Relaxed structures from a DFT study of the reaction Bi (adatom) + Si (top layer) → Bi (top layer) + Si (adatom) (incorporation of an adatom) on clean Si(001)-2×1, strained by −1.5% in its plane

They can include metastable forms and reference structures, such as a clean host or a free molecule. Learned potentials proposed many of the starting structures, and made any amorphous part.

A slab (BiH32Si112, net moment 1 μB), relaxed in r2SCAN+rVV10 with the first 64 atoms held:
145
Lattice="15.1441 0 0 0 15.1441 0 0 0 25" pbc="T T F"
H 1.893 0.771 6
H 5.679 0.771 6
H 9.465 0.771 6
H 13.251 0.771 6
H 1.893 3.015 6
H 5.679 3.015 6
H 9.465 3.015 6
H 13.251 3.015 6
H 1.893 4.557 6
H 5.679 4.557 6
H 9.465 4.557 6
H 13.251 4.557 6
H 1.893 6.801 6
H 5.679 6.801 6
H 9.465 6.801 6
H 13.251 6.801 6
H 1.893 8.343 6
H 5.679 8.343 6
H 9.465 8.343 6
H 13.251 8.343 6
H 1.893 10.587 6
H 5.679 10.587 6
H 9.465 10.587 6
H 13.251 10.587 6
H 1.893 12.129 6
H 5.679 12.129 6
H 9.465 12.129 6
H 13.251 12.129 6
H 1.893 14.373 6
H 5.679 14.373 6
H 9.465 14.373 6
H 13.251 14.373 6
Si 1.893 1.893 6.98
Si 5.679 1.893 6.98
Si 9.465 1.893 6.98
Si 13.251 1.893 6.98
Si 1.893 5.679 6.98
Si 5.679 5.679 6.98
Si 9.465 5.679 6.98
Si 13.251 5.679 6.98
Si 1.893 9.465 6.98
Si 5.679 9.465 6.98
Si 9.465 9.465 6.98
Si 13.251 9.465 6.98
Si 1.893 13.251 6.98
Si 5.679 13.251 6.98
Si 9.465 13.251 6.98
Si 13.251 13.251 6.98
Si 0 1.893 8.354
Si 3.786 1.893 8.354
Si 7.572 1.893 8.354
Si 11.358 1.893 8.354
Si 0 5.679 8.354
Si 3.786 5.679 8.354
Si 7.572 5.679 8.354
Si 11.358 5.679 8.354
Si 0 9.465 8.354
Si 3.786 9.465 8.354
Si 7.572 9.465 8.354
Si 11.358 9.465 8.354
Si 0 13.251 8.354
Si 3.786 13.251 8.354
Si 7.572 13.251 8.354
Si 11.358 13.251 8.354
Si 7.567 0.005 9.736
Si 11.414 0.004 9.734
Si 15.112 0.002 9.735
Si 3.798 3.783 9.719
Si 7.518 3.785 9.728
Si 11.368 3.786 9.724
Si 15.099 3.775 9.705
Si -0.001 7.583 9.708
Si 3.843 7.576 9.72
Si 7.549 7.576 9.726
Si 11.409 7.573 9.721
Si 3.806 11.36 9.725
Si 7.531 11.35 9.745
Si 11.372 11.355 9.734
Si 15.076 11.356 9.731
Si 3.841 15.142 9.719
Si 1.914 -0.001 10.999
Si 9.5 0.025 11.041
Si 1.866 3.785 11.002
Si 9.439 3.792 11.026
Si 1.92 7.572 11.004
Si 9.484 7.583 11.011
Si 1.867 11.359 11
Si 13.245 3.747 11.143
Si 13.293 7.603 11.143
Si 9.458 11.329 11.054
Si 13.264 0.008 11.216
Si 5.645 3.779 11.175
Si 5.693 7.586 11.185
Si 5.653 11.36 11.192
Si 13.213 11.354 11.206
Si 5.699 15.135 11.178
Si 1.888 1.891 12.346
Si 1.864 5.678 12.348
Si 9.383 5.698 12.347
Si 1.89 9.467 12.345
Si 1.891 13.251 12.346
Si 9.52 1.927 12.406
Si 9.466 9.425 12.421
Si 9.475 13.254 12.359
Si 13.316 5.676 12.459
Si 5.648 1.882 12.587
Si 13.232 1.907 12.645
Si 5.618 5.676 12.571
Si 5.675 9.476 12.617
Si 13.244 9.451 12.626
Si 13.244 13.248 12.626
Si 5.678 13.255 12.613
Si 11.319 5.675 13.638
Si 7.588 5.669 13.828
Si 3.68 1.775 13.891
Si 7.637 1.907 13.851
Si 0.094 2.008 13.888
Si 0.052 5.567 13.885
Si 3.66 5.79 13.88
Si 3.683 9.349 13.889
Si 0.095 9.579 13.885
Si 7.663 9.564 13.887
Si 0.096 13.139 13.891
Si 7.672 13.161 13.887
Si 11.257 13.349 13.913
Si 3.687 13.362 13.889
Si 11.265 1.892 13.99
Si 11.284 9.325 13.977
Si 0.985 0.003 14.631
Si 2.779 3.782 14.619
Si 0.96 7.563 14.625
Si 2.794 11.355 14.629
Si 10.337 11.346 14.674
Si 8.607 15.123 14.653
Si 8.276 3.804 15.009
Si 10.648 3.901 15.124
Si 10.639 7.387 15.197
Si 8.116 11.368 15.347
Si 10.809 0.013 15.396
Si 0.56 3.793 15.382
Si 3.182 7.566 15.385
Si 0.579 11.358 15.389
Si 3.201 15.14 15.39
Bi 7.945 7.579 15.65
Si 12.013 5.636 15.96

A slab (BiH32Si112, net moment 1 μB), relaxed in r2SCAN+rVV10 with the first 64 atoms held:
145
Lattice="15.1441 0 0 0 15.1441 0 0 0 25" pbc="T T F"
H 1.893 0.771 6
H 5.679 0.771 6
H 9.465 0.771 6
H 13.251 0.771 6
H 1.893 3.015 6
H 5.679 3.015 6
H 9.465 3.015 6
H 13.251 3.015 6
H 1.893 4.557 6
H 5.679 4.557 6
H 9.465 4.557 6
H 13.251 4.557 6
H 1.893 6.801 6
H 5.679 6.801 6
H 9.465 6.801 6
H 13.251 6.801 6
H 1.893 8.343 6
H 5.679 8.343 6
H 9.465 8.343 6
H 13.251 8.343 6
H 1.893 10.587 6
H 5.679 10.587 6
H 9.465 10.587 6
H 13.251 10.587 6
H 1.893 12.129 6
H 5.679 12.129 6
H 9.465 12.129 6
H 13.251 12.129 6
H 1.893 14.373 6
H 5.679 14.373 6
H 9.465 14.373 6
H 13.251 14.373 6
Si 1.893 1.893 6.98
Si 5.679 1.893 6.98
Si 9.465 1.893 6.98
Si 13.251 1.893 6.98
Si 1.893 5.679 6.98
Si 5.679 5.679 6.98
Si 9.465 5.679 6.98
Si 13.251 5.679 6.98
Si 1.893 9.465 6.98
Si 5.679 9.465 6.98
Si 9.465 9.465 6.98
Si 13.251 9.465 6.98
Si 1.893 13.251 6.98
Si 5.679 13.251 6.98
Si 9.465 13.251 6.98
Si 13.251 13.251 6.98
Si 0 1.893 8.354
Si 3.786 1.893 8.354
Si 7.572 1.893 8.354
Si 11.358 1.893 8.354
Si 0 5.679 8.354
Si 3.786 5.679 8.354
Si 7.572 5.679 8.354
Si 11.358 5.679 8.354
Si 0 9.465 8.354
Si 3.786 9.465 8.354
Si 7.572 9.465 8.354
Si 11.358 9.465 8.354
Si 0 13.251 8.354
Si 3.786 13.251 8.354
Si 7.572 13.251 8.354
Si 11.358 13.251 8.354
Si 15.133 -0.001 9.714
Si 3.788 3.796 9.707
Si 7.529 3.789 9.728
Si 11.374 3.791 9.727
Si 15.087 3.789 9.718
Si 3.85 7.57 9.723
Si 7.564 7.566 9.744
Si 11.403 7.564 9.745
Si 15.129 7.572 9.718
Si 3.82 11.365 9.735
Si 7.53 11.359 9.741
Si 11.361 11.362 9.742
Si 15.087 11.359 9.721
Si 3.822 15.136 9.698
Si 7.557 15.14 9.722
Si 11.416 15.139 9.728
Si 1.917 0.003 11.001
Si 1.865 3.788 11.003
Si 9.452 3.787 11.032
Si 1.921 7.576 10.996
Si 1.872 11.362 10.998
Si 9.489 15.107 11.017
Si 5.636 3.827 11.141
Si 9.486 7.525 11.07
Si 9.437 11.345 11.068
Si 5.671 15.128 11.13
Si 13.294 0 11.17
Si 13.233 3.794 11.175
Si 5.703 7.572 11.194
Si 13.286 7.574 11.18
Si 5.673 11.384 11.213
Si 13.228 11.362 11.182
Si 1.912 1.895 12.347
Si 9.536 1.869 12.329
Si 1.89 5.684 12.342
Si 1.893 9.468 12.341
Si 1.896 13.254 12.345
Si 9.462 9.436 12.402
Si 9.446 13.241 12.434
Si 5.6 1.902 12.459
Si 9.435 5.624 12.465
Si 13.298 1.896 12.57
Si 5.668 5.677 12.62
Si 13.267 5.683 12.596
Si 5.659 9.472 12.602
Si 13.262 9.466 12.592
Si 5.682 13.301 12.631
Si 13.273 13.26 12.591
Si 7.597 1.891 13.628
Si 11.333 1.761 13.846
Si 3.721 1.79 13.882
Si 0.114 2.002 13.877
Si 0.101 5.564 13.887
Si 3.681 5.806 13.883
Si 11.319 5.844 13.927
Si 11.297 9.321 13.893
Si 3.682 9.36 13.885
Si 7.639 9.467 13.865
Si 0.097 9.576 13.88
Si 0.103 13.143 13.885
Si 3.688 13.388 13.892
Si 11.316 13.43 13.894
Si 7.618 5.618 13.956
Si 7.645 13.453 13.967
Si 1.004 0.001 14.623
Si 2.814 3.79 14.615
Si 10.539 3.791 14.57
Si 0.985 7.572 14.629
Si 2.803 11.375 14.621
Si 10.562 11.383 14.604
Si 8.273 11.43 14.931
Si 8.506 0.195 15.121
Si 8.252 3.657 15.103
Si 3.223 0.023 15.391
Si 10.887 0.05 15.414
Si 0.598 3.78 15.379
Si 3.203 7.582 15.39
Si 0.587 11.359 15.375
Si 10.938 7.589 15.461
Bi 8.121 7.584 15.711
Si 7.042 1.815 15.966

A slab (BiH32Si112, net moment 1 μB), relaxed in r2SCAN+rVV10 with the first 64 atoms held:
145
Lattice="15.1441 0 0 0 15.1441 0 0 0 25" pbc="T T F"
H 1.893 0.771 6
H 5.679 0.771 6
H 9.465 0.771 6
H 13.251 0.771 6
H 1.893 3.015 6
H 5.679 3.015 6
H 9.465 3.015 6
H 13.251 3.015 6
H 1.893 4.557 6
H 5.679 4.557 6
H 9.465 4.557 6
H 13.251 4.557 6
H 1.893 6.801 6
H 5.679 6.801 6
H 9.465 6.801 6
H 13.251 6.801 6
H 1.893 8.343 6
H 5.679 8.343 6
H 9.465 8.343 6
H 13.251 8.343 6
H 1.893 10.587 6
H 5.679 10.587 6
H 9.465 10.587 6
H 13.251 10.587 6
H 1.893 12.129 6
H 5.679 12.129 6
H 9.465 12.129 6
H 13.251 12.129 6
H 1.893 14.373 6
H 5.679 14.373 6
H 9.465 14.373 6
H 13.251 14.373 6
Si 1.893 1.893 6.98
Si 5.679 1.893 6.98
Si 9.465 1.893 6.98
Si 13.251 1.893 6.98
Si 1.893 5.679 6.98
Si 5.679 5.679 6.98
Si 9.465 5.679 6.98
Si 13.251 5.679 6.98
Si 1.893 9.465 6.98
Si 5.679 9.465 6.98
Si 9.465 9.465 6.98
Si 13.251 9.465 6.98
Si 1.893 13.251 6.98
Si 5.679 13.251 6.98
Si 9.465 13.251 6.98
Si 13.251 13.251 6.98
Si 0 1.893 8.354
Si 3.786 1.893 8.354
Si 7.572 1.893 8.354
Si 11.358 1.893 8.354
Si 0 5.679 8.354
Si 3.786 5.679 8.354
Si 7.572 5.679 8.354
Si 11.358 5.679 8.354
Si 0 9.465 8.354
Si 3.786 9.465 8.354
Si 7.572 9.465 8.354
Si 11.358 9.465 8.354
Si 0 13.251 8.354
Si 3.786 13.251 8.354
Si 7.572 13.251 8.354
Si 11.358 13.251 8.354
Si 3.806 0 9.726
Si 11.372 -0.001 9.731
Si 15.075 -0.001 9.731
Si 3.842 3.782 9.719
Si 7.571 3.792 9.741
Si 11.408 3.789 9.74
Si 15.112 3.788 9.735
Si 3.804 7.57 9.72
Si 7.518 7.571 9.727
Si 11.383 7.572 9.713
Si 15.105 7.56 9.704
Si 3.839 11.362 9.719
Si 7.547 11.362 9.726
Si 11.397 11.358 9.728
Si 15.138 11.368 9.709
Si 7.525 15.138 9.742
Si 1.865 0 11
Si 1.915 3.784 10.999
Si 1.871 7.57 11.001
Si 9.455 7.576 11
Si 1.916 11.357 11.004
Si 9.47 11.363 11.027
Si 9.454 15.132 11.042
Si 9.499 3.825 11.061
Si 13.253 7.532 11.14
Si 13.287 11.388 11.145
Si 13.213 -0.001 11.205
Si 5.701 3.769 11.177
Si 13.262 3.795 11.216
Si 5.648 7.564 11.181
Si 5.69 11.37 11.181
Si 5.651 15.14 11.197
Si 1.89 1.892 12.346
Si 1.891 5.676 12.345
Si 1.864 9.462 12.346
Si 9.381 9.456 12.342
Si 1.889 13.252 12.346
Si 9.467 1.901 12.371
Si 9.522 5.743 12.409
Si 9.459 13.231 12.407
Si 13.317 9.457 12.458
Si 5.679 1.888 12.617
Si 13.241 1.892 12.628
Si 5.651 5.659 12.583
Si 13.232 5.694 12.643
Si 5.616 9.468 12.573
Si 13.246 13.241 12.624
Si 5.675 13.252 12.622
Si 11.316 9.458 13.632
Si 7.65 5.678 13.821
Si 7.59 9.471 13.826
Si 0.095 1.78 13.891
Si 7.662 1.754 13.91
Si 3.686 2 13.889
Si 11.256 2.003 13.922
Si 3.683 5.559 13.891
Si 0.094 5.794 13.886
Si 0.053 9.351 13.882
Si 3.657 9.577 13.881
Si 3.681 13.131 13.893
Si 7.662 13.339 13.906
Si 0.094 13.366 13.886
Si 11.265 5.708 13.993
Si 11.28 13.141 13.958
Si 8.587 3.732 14.627
Si 0.985 3.789 14.629
Si 2.78 7.566 14.618
Si 0.956 11.348 14.622
Si 2.792 15.138 14.629
Si 10.333 0.003 14.682
Si 8.203 11.364 14.995
Si 10.568 11.203 15.139
Si 10.72 7.717 15.163
Si 0.577 -0.001 15.39
Si 3.2 3.78 15.389
Si 10.781 3.819 15.38
Si 0.56 7.577 15.381
Si 3.174 11.349 15.388
Si 8.117 15.124 15.394
Bi 8.033 7.577 15.664
Si 12.012 9.531 15.954

A slab (BiH32Si112, net moment 1 μB), relaxed in r2SCAN+rVV10 with the first 64 atoms held:
145
Lattice="15.1441 0 0 0 15.1441 0 0 0 25" pbc="T T F"
H 1.893 0.771 6
H 5.679 0.771 6
H 9.465 0.771 6
H 13.251 0.771 6
H 1.893 3.015 6
H 5.679 3.015 6
H 9.465 3.015 6
H 13.251 3.015 6
H 1.893 4.557 6
H 5.679 4.557 6
H 9.465 4.557 6
H 13.251 4.557 6
H 1.893 6.801 6
H 5.679 6.801 6
H 9.465 6.801 6
H 13.251 6.801 6
H 1.893 8.343 6
H 5.679 8.343 6
H 9.465 8.343 6
H 13.251 8.343 6
H 1.893 10.587 6
H 5.679 10.587 6
H 9.465 10.587 6
H 13.251 10.587 6
H 1.893 12.129 6
H 5.679 12.129 6
H 9.465 12.129 6
H 13.251 12.129 6
H 1.893 14.373 6
H 5.679 14.373 6
H 9.465 14.373 6
H 13.251 14.373 6
Si 1.893 1.893 6.98
Si 5.679 1.893 6.98
Si 9.465 1.893 6.98
Si 13.251 1.893 6.98
Si 1.893 5.679 6.98
Si 5.679 5.679 6.98
Si 9.465 5.679 6.98
Si 13.251 5.679 6.98
Si 1.893 9.465 6.98
Si 5.679 9.465 6.98
Si 9.465 9.465 6.98
Si 13.251 9.465 6.98
Si 1.893 13.251 6.98
Si 5.679 13.251 6.98
Si 9.465 13.251 6.98
Si 13.251 13.251 6.98
Si 0 1.893 8.354
Si 3.786 1.893 8.354
Si 7.572 1.893 8.354
Si 11.358 1.893 8.354
Si 0 5.679 8.354
Si 3.786 5.679 8.354
Si 7.572 5.679 8.354
Si 11.358 5.679 8.354
Si 0 9.465 8.354
Si 3.786 9.465 8.354
Si 7.572 9.465 8.354
Si 11.358 9.465 8.354
Si 0 13.251 8.354
Si 3.786 13.251 8.354
Si 7.572 13.251 8.354
Si 11.358 13.251 8.354
Si 3.839 0.002 9.733
Si 7.541 0.005 9.737
Si 11.421 -0.001 9.722
Si 15.138 0.003 9.741
Si 3.793 3.786 9.725
Si 7.531 3.778 9.714
Si 11.362 3.782 9.721
Si 15.082 3.783 9.724
Si 3.842 7.572 9.722
Si 7.569 7.583 9.705
Si 11.411 7.575 9.718
Si 15.125 7.575 9.723
Si 3.806 11.353 9.73
Si 7.517 11.356 9.733
Si 11.371 11.359 9.725
Si 15.101 11.353 9.736
Si 1.929 0.016 11.043
Si 9.491 0.006 10.996
Si 1.857 3.76 11.017
Si 9.44 3.799 11.025
Si 1.913 7.552 11.008
Si 9.489 7.575 11.002
Si 1.884 11.334 11.039
Si 9.445 11.347 11.024
Si 5.668 3.753 11.146
Si 5.725 7.607 11.147
Si 5.685 0.027 11.214
Si 13.21 3.76 11.169
Si 13.266 7.574 11.176
Si 5.649 11.369 11.197
Si 13.225 11.375 11.177
Si 13.276 15.142 11.193
Si 1.812 5.664 12.35
Si 9.467 13.259 12.344
Si 1.918 1.906 12.414
Si 9.459 1.892 12.355
Si 9.413 5.704 12.36
Si 1.924 9.413 12.395
Si 9.436 9.445 12.365
Si 1.904 13.241 12.364
Si 5.752 5.679 12.467
Si 13.242 1.884 12.614
Si 13.214 5.662 12.554
Si 5.709 9.474 12.611
Si 13.249 9.479 12.576
Si 5.672 13.268 12.615
Si 13.25 13.251 12.62
Si 5.633 1.92 12.654
Si 3.759 5.692 13.639
Si 11.248 5.7 13.844
Si 11.256 1.765 13.902
Si 0.079 2.011 13.897
Si 7.649 1.989 13.883
Si 0.004 5.495 13.872
Si 7.639 5.574 13.864
Si 3.75 9.365 13.936
Si 11.271 9.426 13.861
Si 0.07 9.585 13.885
Si 7.683 9.572 13.887
Si 0.104 13.15 13.889
Si 7.667 13.171 13.877
Si 3.697 13.395 13.916
Si 11.258 13.373 13.896
Si 3.656 1.952 13.997
Si 0.982 0.02 14.641
Si 8.564 0.011 14.626
Si 10.293 3.737 14.625
Si 0.794 7.52 14.585
Si 10.318 11.394 14.633
Si 2.819 11.38 14.664
Si 2.871 3.936 15.091
Si 10.642 7.56 15.107
Si 3.078 7.435 15.153
Si 8.079 3.782 15.347
Si 3.187 0.054 15.376
Si 0.492 3.783 15.419
Si 0.593 11.36 15.373
Si 8.108 11.381 15.353
Si 10.777 15.14 15.407
Bi 7.947 7.554 15.639
Si 4.312 5.573 15.976

A slab (BiH32Si112, net moment 1 μB), relaxed in r2SCAN+rVV10 with the first 64 atoms held:
145
Lattice="15.1441 0 0 0 15.1441 0 0 0 25" pbc="T T F"
H 1.893 0.771 6
H 5.679 0.771 6
H 9.465 0.771 6
H 13.251 0.771 6
H 1.893 3.015 6
H 5.679 3.015 6
H 9.465 3.015 6
H 13.251 3.015 6
H 1.893 4.557 6
H 5.679 4.557 6
H 9.465 4.557 6
H 13.251 4.557 6
H 1.893 6.801 6
H 5.679 6.801 6
H 9.465 6.801 6
H 13.251 6.801 6
H 1.893 8.343 6
H 5.679 8.343 6
H 9.465 8.343 6
H 13.251 8.343 6
H 1.893 10.587 6
H 5.679 10.587 6
H 9.465 10.587 6
H 13.251 10.587 6
H 1.893 12.129 6
H 5.679 12.129 6
H 9.465 12.129 6
H 13.251 12.129 6
H 1.893 14.373 6
H 5.679 14.373 6
H 9.465 14.373 6
H 13.251 14.373 6
Si 1.893 1.893 6.98
Si 5.679 1.893 6.98
Si 9.465 1.893 6.98
Si 13.251 1.893 6.98
Si 1.893 5.679 6.98
Si 5.679 5.679 6.98
Si 9.465 5.679 6.98
Si 13.251 5.679 6.98
Si 1.893 9.465 6.98
Si 5.679 9.465 6.98
Si 9.465 9.465 6.98
Si 13.251 9.465 6.98
Si 1.893 13.251 6.98
Si 5.679 13.251 6.98
Si 9.465 13.251 6.98
Si 13.251 13.251 6.98
Si 0 1.893 8.354
Si 3.786 1.893 8.354
Si 7.572 1.893 8.354
Si 11.358 1.893 8.354
Si 0 5.679 8.354
Si 3.786 5.679 8.354
Si 7.572 5.679 8.354
Si 11.358 5.679 8.354
Si 0 9.465 8.354
Si 3.786 9.465 8.354
Si 7.572 9.465 8.354
Si 11.358 9.465 8.354
Si 0 13.251 8.354
Si 3.786 13.251 8.354
Si 7.572 13.251 8.354
Si 11.358 13.251 8.354
Si 7.504 0 9.726
Si 11.373 0.001 9.723
Si 3.837 3.785 9.732
Si 7.543 3.791 9.741
Si 11.406 3.785 9.732
Si 15.136 3.787 9.737
Si 3.795 7.574 9.729
Si 7.53 7.562 9.708
Si 11.383 7.569 9.711
Si 15.081 7.572 9.727
Si 3.834 11.361 9.716
Si 7.582 11.369 9.707
Si 11.409 11.36 9.726
Si 15.124 11.362 9.723
Si 3.802 15.138 9.733
Si 15.096 15.137 9.739
Si 9.433 0.004 10.999
Si 1.926 3.803 11.04
Si 9.479 3.801 11.029
Si 1.858 7.552 11.021
Si 9.455 7.569 10.986
Si 1.912 11.338 11.012
Si 9.49 11.346 11.029
Si 1.88 15.122 11.041
Si 5.676 7.54 11.148
Si 5.724 11.406 11.123
Si 5.646 0.012 11.202
Si 13.221 0.006 11.187
Si 5.685 3.803 11.211
Si 13.275 3.778 11.184
Si 13.216 7.555 11.183
Si 13.271 11.36 11.179
Si 1.903 1.886 12.364
Si 9.46 1.892 12.356
Si 1.92 5.692 12.41
Si 9.494 5.712 12.36
Si 9.483 9.431 12.351
Si 1.817 9.454 12.361
Si 5.736 9.488 12.441
Si 1.925 13.201 12.396
Si 9.466 13.259 12.351
Si 5.678 1.903 12.627
Si 13.255 1.89 12.615
Si 5.623 5.7 12.646
Si 13.247 5.659 12.602
Si 13.2 9.463 12.572
Si 5.705 13.252 12.611
Si 13.233 13.256 12.595
Si 3.765 9.481 13.651
Si 7.66 5.7 13.828
Si 7.643 9.464 13.811
Si 0.104 1.785 13.892
Si 7.665 1.757 13.908
Si 3.696 2.035 13.916
Si 11.264 1.995 13.892
Si 11.263 5.604 13.881
Si 0.078 5.784 13.885
Si 15.141 9.277 13.876
Si 11.242 9.533 13.877
Si 3.749 13.146 13.943
Si 11.259 13.151 13.896
Si 0.07 13.354 13.882
Si 7.676 13.409 13.905
Si 3.654 5.73 13.998
Si 10.361 0.004 14.644
Si 8.596 3.738 14.609
Si 0.984 3.798 14.641
Si 0.796 11.294 14.596
Si 8.588 11.419 14.593
Si 2.818 0.018 14.664
Si 10.816 7.569 15.047
Si 2.863 7.714 15.094
Si 3.081 11.217 15.167
Si 10.787 11.344 15.35
Si 8.146 0.009 15.429
Si 3.191 3.834 15.383
Si 10.796 3.796 15.353
Si 0.486 7.554 15.409
Si 0.594 15.133 15.368
Bi 8.136 7.595 15.678
Si 4.303 9.343 15.983

A slab (BiH32Si112, net moment 1 μB), relaxed in r2SCAN+rVV10 with the first 64 atoms held:
145
Lattice="15.1441 0 0 0 15.1441 0 0 0 25" pbc="T T F"
H 1.893 0.771 6
H 5.679 0.771 6
H 9.465 0.771 6
H 13.251 0.771 6
H 1.893 3.015 6
H 5.679 3.015 6
H 9.465 3.015 6
H 13.251 3.015 6
H 1.893 4.557 6
H 5.679 4.557 6
H 9.465 4.557 6
H 13.251 4.557 6
H 1.893 6.801 6
H 5.679 6.801 6
H 9.465 6.801 6
H 13.251 6.801 6
H 1.893 8.343 6
H 5.679 8.343 6
H 9.465 8.343 6
H 13.251 8.343 6
H 1.893 10.587 6
H 5.679 10.587 6
H 9.465 10.587 6
H 13.251 10.587 6
H 1.893 12.129 6
H 5.679 12.129 6
H 9.465 12.129 6
H 13.251 12.129 6
H 1.893 14.373 6
H 5.679 14.373 6
H 9.465 14.373 6
H 13.251 14.373 6
Si 1.893 1.893 6.98
Si 5.679 1.893 6.98
Si 9.465 1.893 6.98
Si 13.251 1.893 6.98
Si 1.893 5.679 6.98
Si 5.679 5.679 6.98
Si 9.465 5.679 6.98
Si 13.251 5.679 6.98
Si 1.893 9.465 6.98
Si 5.679 9.465 6.98
Si 9.465 9.465 6.98
Si 13.251 9.465 6.98
Si 1.893 13.251 6.98
Si 5.679 13.251 6.98
Si 9.465 13.251 6.98
Si 13.251 13.251 6.98
Si 0 1.893 8.354
Si 3.786 1.893 8.354
Si 7.572 1.893 8.354
Si 11.358 1.893 8.354
Si 0 5.679 8.354
Si 3.786 5.679 8.354
Si 7.572 5.679 8.354
Si 11.358 5.679 8.354
Si 0 9.465 8.354
Si 3.786 9.465 8.354
Si 7.572 9.465 8.354
Si 11.358 9.465 8.354
Si 0 13.251 8.354
Si 3.786 13.251 8.354
Si 7.572 13.251 8.354
Si 11.358 13.251 8.354
Si 7.507 0.001 9.723
Si 3.828 3.79 9.735
Si 7.558 3.785 9.725
Si 11.411 3.787 9.735
Si 15.123 3.791 9.73
Si 3.81 7.569 9.723
Si 7.522 7.57 9.719
Si 11.372 7.561 9.697
Si 15.095 7.572 9.721
Si 3.848 11.362 9.723
Si 7.568 11.362 9.722
Si 11.398 11.368 9.715
Si 15.136 11.358 9.726
Si 3.788 15.141 9.74
Si 11.385 15.139 9.739
Si 15.086 15.142 9.735
Si 1.902 3.809 11.039
Si 9.482 3.796 11.027
Si 1.878 7.592 11.009
Si 9.456 7.571 10.987
Si 1.93 11.383 11.018
Si 9.489 11.351 11.028
Si 1.854 15.128 11.043
Si 9.434 15.14 11.002
Si 13.212 7.537 11.141
Si 13.261 11.393 11.148
Si 5.649 0.003 11.191
Si 5.703 3.769 11.177
Si 13.279 3.771 11.197
Si 5.666 7.571 11.178
Si 5.719 11.385 11.168
Si 13.238 15.116 11.22
Si 9.526 9.435 12.347
Si 1.879 1.903 12.364
Si 9.458 1.887 12.354
Si 1.863 5.729 12.393
Si 9.496 5.709 12.353
Si 1.975 9.479 12.352
Si 1.865 13.237 12.413
Si 9.469 13.255 12.366
Si 13.182 9.463 12.461
Si 5.675 1.891 12.62
Si 13.252 1.878 12.621
Si 5.681 5.664 12.578
Si 13.229 5.671 12.602
Si 5.717 9.485 12.556
Si 5.685 13.263 12.614
Si 13.292 13.221 12.662
Si 0.029 9.453 13.642
Si 7.674 5.692 13.832
Si 7.702 9.47 13.81
Si 7.66 1.748 13.906
Si 0.086 1.75 13.918
Si 3.678 1.997 13.891
Si 11.258 1.982 13.889
Si 3.715 5.563 13.885
Si 11.255 5.593 13.884
Si 0.039 5.781 13.935
Si 11.298 9.544 13.869
Si 3.785 9.653 13.877
Si 3.705 13.137 13.896
Si 11.279 13.138 13.9
Si 7.664 13.398 13.911
Si 0.129 13.19 13.999
Si 8.6 3.723 14.607
Si 2.989 7.628 14.586
Si 8.627 11.431 14.604
Si 2.799 15.127 14.641
Si 10.369 15.128 14.647
Si 0.966 3.766 14.664
Si 10.863 7.578 15.031
Si 0.918 11.209 15.098
Si 0.706 7.711 15.156
Si 8.152 0.002 15.423
Si 3.192 3.788 15.374
Si 10.8 3.783 15.359
Si 10.831 11.336 15.361
Si 3.297 11.367 15.42
Si 0.594 15.09 15.377
Bi 8.192 7.59 15.674
Si 14.613 9.576 15.974
